Trigonal Zr4In2CO from first principles

This crystal was built from Ti4In2CO (P-3m1; itself a constructed crystal) by replacing Ti by Zr.

The geometry is from r2SCAN (500 eV cutoff) under symmetry constraints. Values from the hybrid HSE06 and PBEsol follow a separate relaxation.

Computing times, on virtual CPUs of a shared AMD EPYC server
Method | k-points | One run
r2SCAN | 13×13×3 | 54 s on 1 CPU
PBEsol | 13×13×3 | 30 s on 1 CPU
r2SCAN+SOC | 13×13×3 | 2 min on 1 CPU
HSE06 | 11×11×3 | 66 s on 6 CPUs
One run is the wall time to compute the 8-atom cell from scratch, at fixed geometry with those k-points, plus any analysis of its bands, orbitals and charges, which differs between methods.

The formation energy's elemental references include diamond-cubic C. The resistivity is only the part that phonons cause in a perfect, ordered crystal, by the Boltzmann equation with harmonic phonons and no thermal expansion. In tests, half of 74 compounds measured 1.1 to 2 times r2SCAN's value, or 1.2 to 2.1 times PBEsol's, in part from their defects. A quarter measured more, carbides often several times as much, and a few about a third less than was computed. Oxides are less sure: in IrO₂, both functionals give only about a quarter of a clean crystal's value. The mean over directions is the inverse of the mean conductivity, and is near a polycrystal's value. HSE06 tends to make a metal's bands too wide and its moments too large, so a GGA is often nearer to measurement.

Property | r2SCAN | HSE06 | PBEsol
Formation energy (eV/atom) | −1.172 | −1.130 | −1.121
Volume per atom (Å³) | 17.87 | 17.70 | 17.42
Resistivity from phonons at 300 K (mean over directions), in μΩ cm | n/a | n/a | 60.8
Bulk modulus (GPa) | n/a | n/a | 134

It has no band gap in r2SCAN, and the states at the Fermi level are mainly Zr d. It has none in HSE06 either.

At 0 K, r2SCAN finds an imaginary vibration in a supercell of 400 atoms, which may only come from too few k-points, though PBEsol finds no imaginary vibration in a supercell of 400 atoms.

The crystal is trigonal (P-3m1). Its primitive cell in extended XYZ format, in Å:
8
Lattice="3.3227 0 0 -1.6614 2.8776 0 0 0 14.9525" pbc="T T T"
C 0 0 0
O 0 0 7.476
Zr 0 1.918 1.251
Zr 1.661 0.959 13.701
Zr 0 1.918 6.196
Zr 1.661 0.959 8.757
In 0 1.918 11.189
In 1.661 0.959 3.764